Relaxed structures: Fm-3m Pt(110) on I4/mmm WSi2(110)

8 cells of Pt(110) on 5 of WSi2(110), with [001] along [3-3-1]; the film is strained by +1.3% and −0.5% in the plane and −0.2% along its normal. The learned potential PET-MAD placed the film on the substrate, for up to three pairs of terminations. DFT then relaxed up to 6 Å on each side of the interface, with the rest of the substrate held and the rest of the film rigid, and the same atoms of each slab alone.

The interface (Pt72Si60W30), relaxed in r2SCAN+rVV10:
162
Lattice="0.0454 7.834 0 -11.2472 3.917 0 0 0 38.4" pbc="T T F"
Si -1.097 0.643 7.092
Si -5.642 3.282 7.093
Si -1.134 3.282 7.093
Si -7.836 4.56 7.092
Si -3.328 4.56 7.092
Si -7.873 7.199 7.093
Si -3.365 7.199 7.093
Si -10.068 8.477 7.092
Si -5.56 8.477 7.092
Si -10.104 11.116 7.093
W -3.366 1.959 7.251
W -10.106 5.876 7.251
W -5.598 5.876 7.251
W -1.09 5.876 7.251
W -7.829 9.793 7.251
Si -2.246 1.307 9.376
Si -4.491 2.612 9.374
W -11.246 3.919 9.449
W -6.738 3.919 9.449
W -2.23 3.919 9.449
Si -8.986 5.224 9.376
Si -4.478 5.224 9.376
Si 0.03 5.224 9.376
Si -11.23 6.529 9.374
Si -6.723 6.529 9.374
Si -2.215 6.529 9.374
W -8.969 7.836 9.449
W -4.461 7.836 9.449
Si -6.709 9.141 9.376
Si -8.954 10.446 9.374
Si -1.115 0.648 11.653
W -3.37 1.958 11.653
Si -5.624 3.269 11.653
Si -1.117 3.269 11.653
Si -7.854 4.565 11.653
Si -3.346 4.565 11.653
W -10.109 5.875 11.653
W -5.601 5.875 11.653
W -1.093 5.875 11.653
Si -7.856 7.186 11.653
Si -3.348 7.186 11.653
Si -10.085 8.482 11.653
Si -5.577 8.482 11.653
W -7.832 9.793 11.653
Si -10.087 11.103 11.653
Si -2.262 1.309 13.929
Si -4.477 2.607 13.931
Si 0.011 2.61 13.903
W -6.731 3.914 13.914
W -2.236 3.918 13.934
Si -8.991 5.226 13.891
Si -4.477 5.224 13.93
Si 0.011 5.23 13.903
Si -6.703 6.519 13.906
Si -2.216 6.527 13.929
W -8.97 7.833 13.897
W -4.458 7.832 13.935
W 0.038 7.835 13.912
Si -6.703 9.14 13.905
Si -8.948 10.441 13.892
W -10.114 5.877 16.128
Si -7.851 7.179 16.126
Si -10.088 8.485 16.123
W -7.823 9.787 16.132
Si -1.109 0.658 16.202
W -3.369 1.958 16.225
Si -5.628 3.256 16.211
Si -1.135 3.277 16.223
Si -7.842 4.552 16.156
W -5.588 5.864 16.193
W -1.104 5.884 16.188
Si -5.557 8.471 16.231
Si -10.095 11.112 16.15
Si -3.332 4.563 16.272
Si -3.36 7.187 16.275
Si -8.974 5.183 18.313
W -8.971 7.832 18.264
Si -8.97 10.478 18.313
W -6.768 3.935 18.397
Si -6.803 6.55 18.369
Si -11.15 6.619 18.361
Si -6.798 9.042 18.373
Si -11.14 9.113 18.359
W -11.169 11.731 18.379
Si -2.2 1.272 18.483
Si -4.522 2.643 18.489
W -2.201 3.895 18.544
Si -4.566 5.173 18.507
Si -2.115 6.579 18.504
W -4.488 7.85 18.555
Pt -0.568 1.898 20.381
Pt -3.342 1.957 20.425
Pt -6.096 5.844 20.429
Pt -3.323 5.87 20.378
Pt -0.548 5.909 20.432
Pt -6.065 9.841 20.372
Pt -8.994 5.979 20.463
Pt -8.891 9.685 20.463
Pt -10.393 3.906 21.725
Pt -7.536 3.92 21.721
Pt -1.944 3.914 21.776
Pt -10.377 7.849 21.813
Pt -7.508 7.815 21.82
Pt -4.699 7.832 21.777
Pt -4.728 3.912 21.875
Pt -1.915 7.834 21.875
Pt -3.342 1.956 23.217
Pt -0.514 1.967 23.177
Pt -8.956 5.843 23.176
Pt -6.147 5.879 23.195
Pt -3.32 5.873 23.207
Pt -0.493 5.865 23.193
Pt -8.931 9.82 23.176
Pt -6.126 9.78 23.177
Pt -10.369 3.92 24.552
Pt -7.564 3.908 24.55
Pt -4.749 3.914 24.588
Pt -1.908 3.914 24.555
Pt -10.34 7.827 24.571
Pt -7.547 7.835 24.572
Pt -4.73 7.831 24.554
Pt -1.889 7.831 24.588
Pt -3.342 1.956 25.961
Pt -0.525 1.956 25.961
Pt -8.954 5.873 25.961
Pt -6.137 5.873 25.961
Pt -3.319 5.873 25.961
Pt -0.502 5.873 25.961
Pt -8.932 9.79 25.961
Pt -6.114 9.79 25.961
Pt -10.373 3.915 27.317
Pt -7.555 3.915 27.317
Pt -4.737 3.915 27.317
Pt -1.92 3.915 27.317
Pt -10.35 7.832 27.317
Pt -7.532 7.832 27.317
Pt -4.715 7.832 27.317
Pt -1.897 7.832 27.317
Pt -3.338 1.958 28.695
Pt -0.521 1.958 28.695
Pt -8.951 5.875 28.695
Pt -6.133 5.875 28.695
Pt -3.316 5.875 28.695
Pt -0.498 5.875 28.695
Pt -8.928 9.792 28.695
Pt -6.111 9.792 28.695
Pt -10.368 3.916 30.191
Pt -7.55 3.916 30.191
Pt -4.733 3.916 30.191
Pt -1.915 3.916 30.191
Pt -10.345 7.833 30.191
Pt -7.527 7.833 30.191
Pt -4.71 7.833 30.191
Pt -1.892 7.833 30.191
Pt -3.332 1.958 31.363
Pt -0.515 1.958 31.363
Pt -8.944 5.875 31.363
Pt -6.127 5.875 31.363
Pt -3.309 5.875 31.363
Pt -0.492 5.875 31.363
Pt -8.922 9.792 31.363
Pt -6.104 9.792 31.363

The strained slab of Fm-3m Pt(110) alone (Pt72), relaxed in r2SCAN+rVV10:
72
Lattice="0.0454 7.834 0 -11.2472 3.917 0 0 0 24" pbc="T T F"
Pt -3.332 1.955 6.631
Pt -0.514 1.955 6.631
Pt -8.944 5.872 6.631
Pt -6.126 5.872 6.631
Pt -3.309 5.872 6.631
Pt -0.491 5.872 6.631
Pt -8.921 9.789 6.631
Pt -6.104 9.789 6.631
Pt -10.366 3.913 7.783
Pt -7.548 3.913 7.783
Pt -4.731 3.913 7.783
Pt -1.913 3.913 7.782
Pt -10.343 7.83 7.783
Pt -7.526 7.83 7.783
Pt -4.708 7.83 7.783
Pt -1.891 7.83 7.782
Pt -3.338 1.953 9.285
Pt -0.521 1.953 9.285
Pt -8.951 5.87 9.285
Pt -6.133 5.87 9.285
Pt -3.316 5.87 9.285
Pt -0.499 5.87 9.285
Pt -8.928 9.787 9.285
Pt -6.111 9.787 9.285
Pt -10.372 3.911 10.619
Pt -7.555 3.911 10.619
Pt -4.737 3.911 10.619
Pt -1.92 3.911 10.619
Pt -10.35 7.828 10.619
Pt -7.532 7.828 10.619
Pt -4.714 7.828 10.619
Pt -1.897 7.828 10.619
Pt -3.34 1.953 12.009
Pt -0.522 1.953 12.009
Pt -8.952 5.87 12.009
Pt -6.134 5.87 12.009
Pt -3.317 5.87 12.009
Pt -0.499 5.87 12.009
Pt -8.929 9.787 12.009
Pt -6.112 9.787 12.009
Pt -10.37 3.912 13.365
Pt -7.552 3.912 13.365
Pt -4.735 3.912 13.365
Pt -1.917 3.912 13.365
Pt -10.347 7.829 13.365
Pt -7.53 7.829 13.365
Pt -4.712 7.829 13.365
Pt -1.895 7.829 13.365
Pt -3.336 1.955 14.743
Pt -0.518 1.955 14.743
Pt -8.948 5.872 14.743
Pt -6.131 5.872 14.743
Pt -3.313 5.872 14.743
Pt -0.496 5.872 14.743
Pt -8.925 9.789 14.743
Pt -6.108 9.789 14.743
Pt -10.365 3.913 16.239
Pt -7.548 3.913 16.239
Pt -4.73 3.913 16.239
Pt -1.913 3.913 16.239
Pt -10.342 7.83 16.239
Pt -7.525 7.83 16.239
Pt -4.707 7.83 16.239
Pt -1.89 7.83 16.239
Pt -3.329 1.955 17.411
Pt -0.512 1.955 17.411
Pt -8.942 5.872 17.411
Pt -6.124 5.872 17.411
Pt -3.307 5.872 17.411
Pt -0.489 5.872 17.411
Pt -8.919 9.789 17.411
Pt -6.101 9.789 17.411
